Relaxed point defects in Zn5Se4Te (R3m)

Each is one defect in a periodic cell, named by the atoms that it adds and removes. Nearby atoms may have rearranged, and its site needn't be the most stable one. Unless it was free, the lattice is the bulk crystal's, which may come from another functional.

One Se vacancy (Se27Te7Zn35, charge +2), relaxed in r2SCAN+rVV10:
69
Lattice="-8.1059 -7.0199 0 2.0265 -10.5299 0 0 -2.34 16.5394" pbc="T T T"
Zn -3.993 -14.013 0.032
Zn -4.078 -7.041 0.046
Zn -0.048 -6.98 0.04
Zn 0.001 -0.063 0.036
Zn -6.05 -10.542 0.052
Zn -2.028 -10.503 0.054
Zn -2.024 -3.511 0.052
Se -6.078 -17.544 2.441
Se -4.056 -14.036 2.44
Se -0.002 -7.019 2.444
Se -6.08 -10.524 2.454
Se -2.028 -10.526 2.455
Se -4.056 -7.017 2.452
Se -2.026 -3.503 2.456
Zn -6.078 -15.209 3.212
Zn -4.053 -11.695 3.209
Zn 0.007 -11.693 3.215
Zn -6.076 -8.191 3.215
Zn -2.026 -8.192 3.211
Zn -4.05 -4.677 3.209
Zn 0.005 -4.681 3.206
Se -0.005 -4.69 5.648
Se -6.078 -15.212 5.663
Se -4.051 -11.694 5.65
Se 0.011 -11.693 5.665
Se -6.085 -8.186 5.662
Se -2.036 -8.179 5.654
Se -4.042 -4.679 5.652
Zn -4.03 -16.371 6.384
Zn -6.07 -12.867 6.38
Zn -2.021 -12.871 6.374
Zn -4.054 -9.361 6.392
Zn -0.015 -9.348 6.388
Zn -2.023 -5.848 6.417
Zn 0.008 -2.366 6.385
Se -2.051 -12.886 8.836
Se -6.086 -12.847 8.841
Se -4.023 -16.365 8.878
Se -4.025 -9.372 8.853
Se -0.022 -9.343 8.88
Se -2.027 -5.843 8.876
Se -0.002 -2.372 8.878
Zn -6.073 -17.554 9.079
Zn -4.089 -14.007 9.598
Zn -2.025 -10.586 9.601
Zn -6.027 -10.521 9.597
Zn -4.022 -7.061 9.6
Zn 0.023 -6.985 9.595
Zn -2.074 -3.507 9.596
Se -3.999 -14.038 12.062
Se -6.119 -10.575 12.06
Se -2.07 -10.499 12.064
Se -3.994 -7.016 12.068
Se -0.015 -6.986 12.063
Se -2.05 -3.545 12.061
Zn -2.019 -15.251 12.948
Zn -4.073 -11.704 12.883
Zn -1.974 -8.182 12.951
Zn -0.047 -4.663 12.95
Zn -6.061 -14.609 13.094
Zn -0.539 -11.999 13.102
Zn -5.546 -8.506 13.092
Te -6.076 -15.237 15.546
Te -2.001 -15.179 15.532
Te -4.058 -11.702 15.503
Te -6.111 -8.173 15.546
Te -2.07 -8.181 15.536
Te 0.009 -4.713 15.533
Te 0.025 -11.678 15.553

One Se vacancy (Se27Te7Zn35, charge -2), relaxed in r2SCAN+rVV10:
69
Lattice="-8.1059 -7.0199 0 2.0265 -10.5299 0 0 -2.34 16.5394" pbc="T T T"
Zn 0.008 -7.036 0.013
Se -6.063 -17.539 2.387
Se -4.059 -14.063 2.374
Se -6.075 -10.531 2.416
Se -2.031 -10.524 2.442
Se -4.058 -7.009 2.362
Se -2.022 -3.498 2.417
Se -0.011 -7.018 2.454
Zn -6.077 -15.218 3.215
Zn -4.052 -11.732 3.193
Zn 0.02 -11.683 3.208
Zn -6.06 -8.185 3.197
Zn -2.037 -8.187 3.239
Zn -4.051 -4.682 3.196
Zn 0.009 -4.674 3.215
Se -6.06 -8.196 5.646
Se -4.043 -4.688 5.647
Se -6.073 -15.236 5.669
Se -4.04 -11.715 5.652
Se 0.013 -11.697 5.669
Se -1.991 -8.209 5.701
Se 0.021 -4.668 5.66
Zn -2.004 -5.846 6.446
Zn -4.037 -16.395 6.486
Zn -6.063 -12.895 6.457
Zn -2.009 -12.89 6.483
Zn -4.034 -9.37 6.481
Zn 0.019 -2.327 6.496
Zn 0.049 -9.395 6.616
Se -4.037 -16.411 8.9
Se -6.059 -12.931 8.883
Se -2.018 -12.875 8.917
Se -4.038 -9.361 8.909
Se -1.968 -5.831 8.877
Se 0.035 -2.332 8.91
Se 0.152 -9.471 9.05
Zn -4.017 -14.098 9.724
Zn -6.086 -10.597 9.656
Zn -1.978 -10.504 9.715
Zn 0.009 -7.109 9.691
Zn -4 -6.975 9.657
Zn -1.971 -3.492 9.726
Zn -5.617 -17.816 10.415
Se -4.238 -14.262 12.143
Se 0.037 -13.74 12.142
Se -6.075 -10.564 12.086
Se -2.143 -10.576 12.143
Se -0.062 -6.969 12.12
Se -4.015 -6.893 12.089
Zn -6.308 -8.013 12.31
Zn -6.562 -15.863 12.816
Zn -1.985 -15.046 12.81
Zn -4.153 -11.899 12.83
Zn 0.272 -10.945 12.818
Zn -2.09 -8.193 12.816
Zn -0.073 -4.599 12.815
Te -6.128 -8.146 15.213
Te -6.12 -15.202 15.457
Te -2.051 -15.191 15.486
Te -4.068 -11.702 15.489
Te -0.025 -11.685 15.467
Te -2.034 -8.182 15.492
Te -0.011 -4.646 15.489
Zn -4.098 -16.424 16.443
Zn -4.14 -9.303 16.406
Zn -6.044 -19.814 16.459
Zn -6.096 -12.878 16.501
Zn -2.025 -12.86 16.535
Zn -2.033 -5.83 16.498

One Te vacancy (Se28Te6Zn35, charge +2), relaxed in r2SCAN+rVV10:
69
Lattice="-8.1059 -7.0199 0 2.0265 -10.5299 0 0 -2.34 16.5394" pbc="T T T"
Zn -1.945 -10.441 0.04
Zn -2.114 -3.5 0.049
Zn 0.016 -0.111 0.033
Zn -3.722 -14.22 0.197
Zn -6.07 -10.192 0.204
Zn -0.315 -7.182 0.206
Se -6.07 -17.588 2.441
Se -2.004 -10.509 2.445
Se -4.056 -7.018 2.409
Se -4.087 -14.028 2.509
Se -6.081 -10.553 2.52
Se 0.016 -7.009 2.518
Se -2.065 -3.504 2.455
Zn -6.083 -15.283 3.27
Zn -4 -11.671 3.271
Zn 0.005 -11.702 3.265
Zn -6.05 -8.176 3.279
Zn -2.053 -8.19 3.276
Zn -4.06 -4.705 3.274
Zn -0.052 -4.655 3.269
Se -6.084 -15.21 5.691
Se -4.048 -11.697 5.691
Se 0 -11.701 5.687
Se -6.083 -8.185 5.696
Se -2.035 -8.188 5.692
Se -4.056 -4.688 5.69
Se -0.005 -4.679 5.687
Zn -4.057 -16.377 6.448
Zn -6.072 -12.869 6.44
Zn -2.019 -12.878 6.438
Zn -4.055 -9.363 6.448
Zn 0.001 -9.367 6.44
Zn -2.025 -5.85 6.447
Zn -0.001 -2.343 6.446
Se -4.056 -16.377 8.892
Se -6.081 -12.871 8.884
Se -2.014 -12.862 8.878
Se -4.057 -9.359 8.887
Se -0.003 -9.357 8.883
Se -2.038 -5.841 8.887
Se -0.009 -2.353 8.886
Zn -6.081 -17.569 9.589
Zn -4.031 -14.026 9.593
Zn -6.076 -10.531 9.611
Zn -2.029 -10.528 9.615
Zn -4.05 -7.025 9.62
Zn -0.014 -7.012 9.593
Zn -2.028 -3.516 9.646
Se -6.082 -17.577 12.071
Se -4.023 -14.033 12.076
Se -6.085 -10.505 12.073
Se -2.045 -10.548 12.078
Se -4.032 -7.025 12.084
Se -0.023 -7.008 12.078
Se -2.019 -3.512 12.108
Zn -6.073 -15.214 12.307
Zn -1.998 -15.243 12.833
Zn -4.088 -11.686 12.815
Zn -0.028 -11.701 12.817
Zn -6.043 -8.171 12.821
Zn -2.024 -8.233 12.828
Zn 0.032 -4.662 12.821
Te -2.083 -15.119 15.482
Te -4.048 -11.765 15.465
Te 0.109 -11.651 15.468
Te -6.143 -8.166 15.47
Te -2.02 -8.169 15.477
Te -0.022 -4.81 15.473
Zn -4.082 -9.379 16.511

One Te vacancy (Se28Te6Zn35, charge -2), relaxed in r2SCAN+rVV10:
69
Lattice="-8.1059 -7.0199 0 2.0265 -10.5299 0 0 -2.34 16.5394" pbc="T T T"
Zn -6.309 -11.296 0.008
Zn 0.576 -6.486 0.004
Se -4.084 -14.023 2.29
Se -6.081 -17.527 2.413
Se -2.055 -10.51 2.402
Se -4.075 -7.008 2.417
Se -2.067 -3.514 2.413
Se -6.096 -10.546 2.451
Se 0.006 -7.017 2.452
Zn -0.007 -11.689 3.137
Zn -6.016 -15.148 3.199
Zn -4.076 -11.782 3.189
Zn -6.093 -8.205 3.172
Zn -2.027 -8.181 3.185
Zn -0.01 -4.692 3.209
Zn -4.156 -4.624 3.166
Se 0.021 -11.695 5.623
Se -6.058 -15.22 5.678
Se -4.034 -11.705 5.673
Se -6.075 -8.199 5.654
Se -2.029 -8.19 5.669
Se -4.034 -4.683 5.652
Se -0.013 -4.693 5.674
Zn -4.019 -16.392 6.441
Zn -6.068 -12.875 6.439
Zn -1.988 -12.873 6.428
Zn 0.013 -9.365 6.435
Zn 0.01 -2.356 6.429
Zn -4.047 -9.37 6.452
Zn -2.023 -5.859 6.484
Se -4.014 -16.403 8.89
Se -6.054 -12.889 8.894
Se -1.958 -12.871 8.875
Se -4.025 -9.381 8.915
Se 0.021 -9.375 8.891
Se -1.979 -5.878 8.946
Se 0.031 -2.386 8.873
Zn -6.05 -17.598 9.643
Zn -3.987 -14.041 9.638
Zn -6.047 -10.56 9.715
Zn -1.987 -10.553 9.726
Zn -4.014 -7.04 9.73
Zn -1.982 -3.533 9.725
Zn 0.063 -7.058 9.776
Se -6.032 -17.613 12.04
Se -3.98 -14.046 12.035
Se -6.053 -10.575 12.149
Se -2 -10.559 12.17
Se 0.124 -7.11 12.213
Se -4.016 -7.034 12.168
Se -1.967 -3.525 12.167
Zn -1.991 -15.185 12.961
Zn -4.024 -11.774 12.958
Zn 0.084 -11.695 12.961
Zn -6.07 -8.241 12.962
Zn -1.97 -8.195 12.978
Zn 0.038 -4.761 12.97
Zn -5.86 -15.342 13.136
Zn -5.098 -15.733 15.357
Te -2.285 -15.107 15.552
Te -4.333 -11.866 15.582
Te 0.112 -11.432 15.587
Te -1.95 -8.293 15.602
Te -6.128 -7.916 15.551
Te -0.03 -4.804 15.595
Zn -2.009 -12.685 16.452
Zn -8.049 -9.379 16.473
Zn -4.176 -9.392 16.486
Zn -2.259 -5.866 16.471

One Zn vacancy (Se28Te7Zn34, charge -2), loosely relaxed in r2SCAN+rVV10:
69
Lattice="-8.1059 -7.0199 0 2.0265 -10.5299 0 0 -2.34 16.5394" pbc="T T T"
Se -6.079 -17.556 2.277
Se -4.074 -14.047 2.412
Se -6.078 -10.51 2.41
Se -2.011 -10.539 2.415
Se -4.06 -7.023 2.418
Se 0.013 -7.029 2.411
Se -2.025 -3.499 2.413
Zn -4.052 -11.701 3.141
Zn -4.053 -4.676 3.149
Zn 0.01 -4.683 3.15
Zn -6.077 -15.326 3.157
Zn 0.099 -11.655 3.161
Zn -2.018 -8.196 3.16
Zn -6.164 -8.139 3.162
Se -6.081 -15.205 5.645
Se -4.053 -11.697 5.63
Se -0.001 -11.702 5.647
Se -6.08 -8.188 5.647
Se -2.028 -8.192 5.645
Se -4.056 -4.682 5.636
Se 0 -4.678 5.636
Zn -4.058 -16.381 6.431
Zn -6.071 -12.87 6.428
Zn -2.024 -12.874 6.423
Zn -4.055 -9.363 6.434
Zn 0.01 -9.368 6.432
Zn -2.023 -5.849 6.427
Zn 0.004 -2.338 6.435
Se -4.059 -16.384 8.886
Se -6.079 -12.865 8.881
Se -2.027 -12.873 8.878
Se -4.057 -9.363 8.888
Se 0.002 -9.36 8.886
Se -2.032 -5.845 8.88
Se -0.004 -2.344 8.889
Zn -6.077 -17.559 9.713
Zn -4.049 -14.044 9.677
Zn -6.08 -10.532 9.71
Zn -2.023 -10.534 9.68
Zn -4.052 -7.022 9.682
Zn 0.001 -7.015 9.673
Zn -2.026 -3.514 9.709
Se -6.078 -17.573 12.132
Se -4.057 -14.041 12.11
Se -6.092 -10.529 12.126
Se -2.036 -10.534 12.112
Se -4.051 -7.016 12.114
Se 0.006 -7.024 12.105
Se -2.02 -3.507 12.128
Zn -6.078 -15.24 12.919
Zn -2.009 -15.203 12.924
Zn -4.07 -11.695 12.928
Zn -2.018 -8.192 12.911
Zn -0.03 -11.691 13.029
Zn -6.043 -8.186 13.035
Zn 0.002 -4.717 13.027
Te -6.088 -15.193 15.523
Te -2.045 -15.23 15.528
Te -4.031 -11.685 15.533
Te -2.023 -8.188 15.52
Te 0.196 -11.832 15.582
Te -6.29 -8.311 15.586
Te 0.001 -4.454 15.577
Zn -4.057 -16.488 16.476
Zn -6.154 -12.821 16.471
Zn -1.944 -12.829 16.481
Zn -0.005 -9.475 16.474
Zn -4.135 -9.281 16.482
Zn -1.923 -5.812 16.476

One interstitial Se atom (Se29Te7Zn35, charge -2), relaxed in r2SCAN+rVV10:
71
Lattice="-8.1059 -7.0199 0 2.0265 -10.5299 0 0 -2.34 16.5394" pbc="T T T"
Zn 1.958 -10.558 0.079
Zn -6.057 -10.469 0.084
Zn -1.944 -10.476 0.074
Zn -4.049 -7.144 0.075
Zn -0.103 -7.008 0.123
Zn -1.962 -3.585 0.083
Se -4.057 -14.04 2.357
Se -6.109 -17.552 2.505
Se -6.064 -10.48 2.513
Se -2.042 -10.504 2.502
Se -0.021 -7.055 2.546
Se -4.035 -7.022 2.506
Se -2.014 -3.539 2.508
Zn -6.02 -15.191 3.218
Zn -4.052 -11.755 3.196
Zn -0.018 -11.713 3.211
Zn -4.105 -4.657 3.207
Zn 0.03 -4.69 3.206
Zn -6.078 -8.152 3.265
Zn -2.043 -8.199 3.311
Se -4.044 -11.723 5.647
Se 0.006 -4.688 5.643
Se -6.059 -15.218 5.677
Se 0.018 -11.687 5.652
Se -6.084 -8.169 5.707
Se -2.052 -8.194 5.726
Se -4.06 -4.681 5.667
Zn -6.076 -12.874 6.42
Zn -1.989 -12.865 6.416
Zn -4.077 -9.403 6.439
Zn 0.004 -9.35 6.43
Zn -2.019 -5.837 6.432
Zn 0.006 -2.359 6.42
Zn -4.038 -16.371 6.539
Se -6.107 -12.846 8.83
Se -1.97 -12.845 8.824
Se -0.029 -9.327 8.844
Se -2.003 -5.839 8.846
Se -0.014 -2.368 8.832
Se -4.069 -9.412 8.854
Se -4.042 -16.373 8.971
Zn -6.137 -17.586 9.618
Zn -4.037 -13.944 9.587
Zn -3.979 -7.074 9.646
Zn -6.101 -10.53 9.664
Zn -2.022 -10.531 9.675
Zn 0.009 -7.008 9.661
Zn -2.019 -3.523 9.664
Se -3.987 -13.613 11.91
Se 1.65 -10.709 11.944
Se -3.711 -7.238 11.985
Se -2.031 -10.507 12.104
Se -6.203 -10.383 12.09
Se 0.166 -6.966 12.092
Se -2.086 -3.661 12.09
Zn -2.076 -15.324 12.828
Zn -5.951 -15.194 12.757
Zn -0.187 -11.893 12.835
Zn -4.146 -11.442 12.821
Zn -6.164 -8.061 12.848
Zn -1.748 -8.228 12.875
Zn -0.007 -4.659 12.932
Se -4.073 -16.339 13.516
Te -4.018 -11.77 15.48
Te 0.023 -11.648 15.494
Te -2.097 -8.22 15.518
Te 0.001 -4.684 15.547
Te -6.255 -15.128 15.699
Te -1.858 -15.142 15.679
Te -6.091 -8.356 15.669
Zn -4.059 -16.371 16.246

One interstitial Te atom (Se28Te8Zn35, charge -2), loosely relaxed in r2SCAN+rVV10:
71
Lattice="-8.1059 -7.0199 0 2.0265 -10.5299 0 0 -2.34 16.5394" pbc="T T T"
Zn 0.042 -7.046 0.001
Zn -6.045 -10.505 0.055
Zn -1.981 -3.53 0.076
Zn -0.01 -0.018 0.061
Se -4.055 -14.043 2.449
Se -2.043 -10.533 2.43
Se -4.051 -6.999 2.44
Se 0.016 -7.039 2.447
Se -6.087 -17.56 2.487
Se -6.075 -10.507 2.485
Se -2.015 -3.52 2.498
Zn -6.068 -15.216 3.24
Zn -4.051 -11.707 3.226
Zn -0.013 -11.699 3.224
Zn -2.029 -8.195 3.204
Zn -4.058 -4.678 3.247
Zn 0.018 -4.702 3.227
Zn -6.059 -8.172 3.257
Se -2.062 -8.198 5.641
Se -6.095 -15.216 5.671
Se -4.053 -11.705 5.666
Se -0.016 -11.687 5.659
Se -6.089 -8.202 5.686
Se -4.065 -4.68 5.68
Se -0.011 -4.692 5.659
Zn -6.083 -12.877 6.438
Zn -0.031 -9.344 6.447
Zn -2.037 -5.865 6.443
Zn -0.021 -2.35 6.443
Zn -4.068 -16.389 6.496
Zn -2.018 -12.875 6.472
Zn -4.065 -9.378 6.495
Se -6.089 -12.849 8.847
Se -4.07 -16.374 8.891
Se -2.007 -12.868 8.883
Se -4.071 -9.382 8.911
Se -0.038 -9.333 8.863
Se -2.042 -5.882 8.863
Se -0.044 -2.345 8.859
Zn 0.014 -7.005 9.641
Zn -6.121 -10.519 9.651
Zn -2.027 -10.539 9.742
Zn -2.038 -3.561 9.651
Zn -6.143 -17.572 9.78
Zn -4.065 -13.983 9.791
Zn -4.026 -7.043 9.852
Se -3.914 -13.189 12.038
Se 1.249 -10.784 12.057
Se -6.328 -10.265 12.078
Se -3.425 -7.541 12.136
Se 0.333 -6.943 12.066
Se -2.111 -3.851 12.08
Se -1.996 -10.491 12.185
Te -4.033 -16.374 12.257
Zn -0.443 -12.185 12.877
Zn -4.216 -11.009 12.874
Zn -1.364 -8.315 12.947
Zn 0.014 -4.688 12.885
Zn -5.638 -14.611 12.954
Zn -6.809 -8.105 12.977
Zn -3.743 -5.32 13.019
Te -6.061 -15.158 15.538
Te -4.055 -11.669 15.49
Te -0.002 -11.739 15.506
Te -1.967 -8.193 15.546
Te 0.015 -4.689 15.53
Te -1.975 -15.246 15.58
Te -6.114 -8.208 15.552
Zn -4.047 -16.385 16.534
Zn -2.026 -12.866 16.525
Zn -4.032 -9.364 16.533

One interstitial Zn atom (Se28Te7Zn36, charge +2), relaxed in r2SCAN+rVV10:
71
Lattice="-8.1059 -7.0199 0 2.0265 -10.5299 0 0 -2.34 16.5394" pbc="T T T"
Zn -2.081 -10.501 0.042
Zn -8.058 -7.015 0.03
Zn -2.025 -3.572 0.033
Zn -4.221 -14.159 0.133
Zn -5.888 -10.618 0.143
Zn -4.055 -7.012 0.066
Zn -0.006 -6.808 0.128
Se -6.092 -17.543 2.432
Se -2.032 -10.532 2.444
Se -2.033 -3.502 2.436
Se -4.052 -14.036 2.495
Se -6.09 -10.519 2.505
Se -4.058 -7.014 2.463
Se -0.004 -7.019 2.492
Zn 0.001 -11.698 3.236
Zn -6.074 -15.222 3.267
Zn -4.049 -11.689 3.271
Zn -6.085 -8.161 3.252
Zn -2.044 -8.2 3.252
Zn -4.035 -4.686 3.255
Zn -0.022 -4.675 3.267
Se -6.083 -15.211 5.689
Se -4.051 -11.698 5.693
Se 0.001 -11.699 5.668
Se -6.085 -8.183 5.679
Se -2.033 -8.192 5.68
Se -4.05 -4.68 5.684
Se -0.007 -4.674 5.691
Zn -4.051 -16.378 6.435
Zn -6.076 -12.872 6.433
Zn -2.02 -12.872 6.427
Zn -4.057 -9.36 6.437
Zn 0 -9.365 6.433
Zn -2.025 -5.855 6.439
Zn 0.005 -2.334 6.435
Se -4.057 -16.381 8.878
Se -6.082 -12.873 8.875
Se -2.042 -12.865 8.882
Se -4.056 -9.36 8.878
Se -0.004 -9.363 8.875
Se -2.032 -5.861 8.894
Se 0.014 -2.335 8.889
Zn -2.024 -3.508 9.446
Zn -6.08 -17.541 9.609
Zn -4.061 -14.052 9.606
Zn -6.06 -10.546 9.612
Zn -2.025 -10.523 9.608
Zn -4.069 -7.031 9.615
Zn 0.015 -7.029 9.606
Se -6.067 -17.543 12.07
Se -4.072 -14.024 12.07
Se -6.067 -10.516 12.07
Se -2.056 -10.527 12.068
Se -4.05 -7.038 12.074
Se -0.006 -7.045 12.069
Se -2.026 -3.511 12.103
Zn -2.118 -15.264 12.801
Zn -6.076 -15.214 12.815
Zn -0.007 -11.593 12.8
Zn -6.075 -8.184 12.837
Zn -2.022 -8.203 12.842
Zn 0.1 -4.744 12.801
Zn -4.061 -11.702 12.853
Zn 0.013 -14.041 14.59
Te -2.115 -15.254 15.517
Te -6.076 -15.198 15.477
Te -4.065 -11.663 15.484
Te -0.007 -11.6 15.522
Te -6.063 -8.198 15.472
Te -2.054 -8.211 15.472
Te 0.087 -4.752 15.518

Se in place of one Zn atom (Se29Te7Zn34, charge +2), relaxed in r2SCAN+rVV10:
70
Lattice="-8.1059 -7.0199 0 2.0265 -10.5299 0 0 -2.34 16.5394" pbc="T T T"
Zn -4.117 -13.983 0.085
Zn -2.059 -10.639 0.087
Zn -5.979 -10.521 0.077
Zn -4 -7.027 0.075
Zn 0.005 -6.994 0.078
Zn -2.076 -3.482 0.093
Se -4.069 -14.042 2.471
Se -6.081 -10.515 2.467
Se -2.033 -10.537 2.474
Se -4.061 -7.009 2.466
Se -0.012 -7.021 2.468
Se -2.027 -3.506 2.477
Se -6.1 -17.548 2.702
Zn -6.091 -15.174 3.303
Zn -4.061 -11.701 3.269
Zn -0.039 -11.724 3.322
Zn -6.055 -8.196 3.301
Zn -2.034 -8.193 3.262
Zn -4.057 -4.677 3.263
Zn 0.009 -4.681 3.262
Se -6.087 -15.193 5.718
Se -4.058 -11.694 5.69
Se -0.021 -11.709 5.734
Se -6.076 -8.191 5.717
Se -2.03 -8.187 5.683
Se -4.06 -4.683 5.685
Se -0.002 -4.676 5.685
Zn -4.056 -16.375 6.445
Zn -4.044 -9.362 6.447
Zn -0.002 -9.361 6.443
Zn -2.025 -5.848 6.44
Zn -0.001 -2.343 6.449
Zn -6.075 -12.858 6.452
Zn -2.048 -12.885 6.456
Se -4.05 -16.378 8.889
Se -6.076 -12.879 8.891
Se -2.038 -12.873 8.897
Se -4.047 -9.361 8.886
Se -0.005 -9.366 8.883
Se -2.024 -5.848 8.878
Se 0.004 -2.344 8.894
Zn -6.074 -17.549 9.595
Zn -4.051 -14.049 9.64
Zn -6.064 -10.542 9.589
Zn -2.027 -10.533 9.618
Zn -4.041 -7.021 9.594
Zn 0.001 -7.029 9.592
Zn -2.028 -3.515 9.593
Se -6.086 -17.527 12.071
Se -4.06 -14.035 12.098
Se -6.058 -10.542 12.06
Se -2.033 -10.521 12.083
Se -4.041 -7.014 12.064
Se -0.007 -7.02 12.061
Se -2.05 -3.514 12.067
Zn 0.007 -11.704 12.725
Zn -6.081 -8.197 12.662
Zn 0.001 -4.668 12.675
Zn -6.08 -15.188 12.829
Zn -2.044 -15.215 12.823
Zn -4.032 -11.71 12.838
Zn -2.022 -8.188 12.822
Te -0.135 -11.663 15.42
Te -5.973 -8.123 15.369
Te 0.015 -4.799 15.39
Te -2.061 -15.265 15.476
Te -6.116 -15.181 15.484
Te -3.997 -11.671 15.495
Te -2.015 -8.15 15.484
Se -8.052 -9.367 16.405

Te in place of one Zn atom (Se28Te8Zn34, charge +2), loosely relaxed in r2SCAN+rVV10:
70
Lattice="-8.1059 -7.0199 0 2.0265 -10.5299 0 0 -2.34 16.5394" pbc="T T T"
Zn -4.069 -13.981 0.071
Zn -6.006 -10.559 0.075
Zn -2.074 -10.581 0.078
Zn -3.992 -7.044 0.07
Zn 0.003 -6.972 0.075
Zn -2.093 -3.503 0.086
Se -4.066 -14.049 2.462
Se -6.087 -10.522 2.467
Se -2.036 -10.529 2.468
Se -4.07 -7.014 2.463
Se -0.007 -7.025 2.467
Se -2.029 -3.503 2.473
Se -6.097 -17.554 2.868
Zn -6.085 -15.146 3.346
Zn -4.061 -11.705 3.261
Zn -6.026 -8.226 3.347
Zn -2.037 -8.189 3.263
Zn -4.056 -4.68 3.264
Zn 0.004 -4.683 3.264
Zn -0.075 -11.735 3.35
Se -4.061 -11.698 5.684
Se -2.024 -8.184 5.68
Se -4.06 -4.682 5.683
Se -0.007 -4.672 5.682
Se -6.085 -15.176 5.752
Se -0.04 -11.718 5.757
Se -6.059 -8.202 5.753
Zn -4.053 -16.375 6.446
Zn -0.001 -9.363 6.441
Zn -2.025 -5.846 6.436
Zn -0.004 -2.341 6.448
Zn -2.062 -12.891 6.472
Zn -6.083 -12.841 6.467
Zn -4.024 -9.372 6.454
Se -4.046 -16.377 8.886
Se -6.077 -12.873 8.899
Se -2.047 -12.879 8.905
Se -4.048 -9.357 8.885
Se -0.005 -9.372 8.877
Se -2.016 -5.847 8.87
Se 0.003 -2.341 8.89
Zn -6.071 -17.547 9.587
Zn -4.058 -14.054 9.646
Zn -6.067 -10.536 9.588
Zn -2.032 -10.533 9.602
Zn -4.032 -7.014 9.584
Zn 0.005 -7.038 9.583
Zn -2.027 -3.515 9.585
Se -4.027 -7.005 12.047
Se -0.005 -7.032 12.048
Se -6.081 -17.523 12.055
Se -4.06 -14.038 12.102
Se -6.06 -10.544 12.055
Se -2.043 -10.519 12.06
Se -2.046 -3.522 12.054
Zn -6.07 -8.192 12.62
Zn 0.005 -11.704 12.658
Zn 0.003 -4.678 12.66
Zn -6.081 -15.19 12.832
Zn -2.042 -15.214 12.827
Zn -4.033 -11.711 12.836
Zn -2.02 -8.193 12.814
Te -0.19 -11.607 15.348
Te -5.884 -8.082 15.308
Te -0.001 -4.874 15.355
Te -6.092 -15.216 15.486
Te -2.036 -15.212 15.481
Te -4.051 -11.682 15.491
Te -2.019 -8.162 15.477
Te -8.059 -9.345 16.51
